Relaxed crystal structures

Hf2TiO6 (I41/a), relaxed in r2SCAN:
{"group": "I4_1/a", "origin": 2, "cell": {"a": 4.992, "c": 31.162}, "sites": [["Hf", "4a", 0, 0.25, 0.125], ["Hf", "4b", 0, 0.25, 0.625], ["Hf", "8e", 0, 0.25, 0.7914], ["Ti", "8e", 0, 0.25, 0.2904], ["O", "16f", 0.1937, 0.9883, 0.2614], ["O", "16f", 0.2334, 0.4614, 0.3216], ["O", "16f", 0.291, 0.9526, 0.3442]]}

Hf3Ti2SiO12 (I41/a), relaxed in r2SCAN:
{"group": "I4_1/a", "origin": 2, "cell": {"a": 4.875, "c": 31.324}, "sites": [["Hf", "4a", 0, 0.25, 0.125], ["Si", "4b", 0, 0.25, 0.625], ["Hf", "8e", 0, 0.25, 0.7912], ["Ti", "8e", 0, 0.25, 0.2949], ["O", "16f", 0.1762, 0.9807, 0.2644], ["O", "16f", 0.2942, 0.4282, 0.3201], ["O", "16f", 0.2278, 0.9324, 0.3479]]}
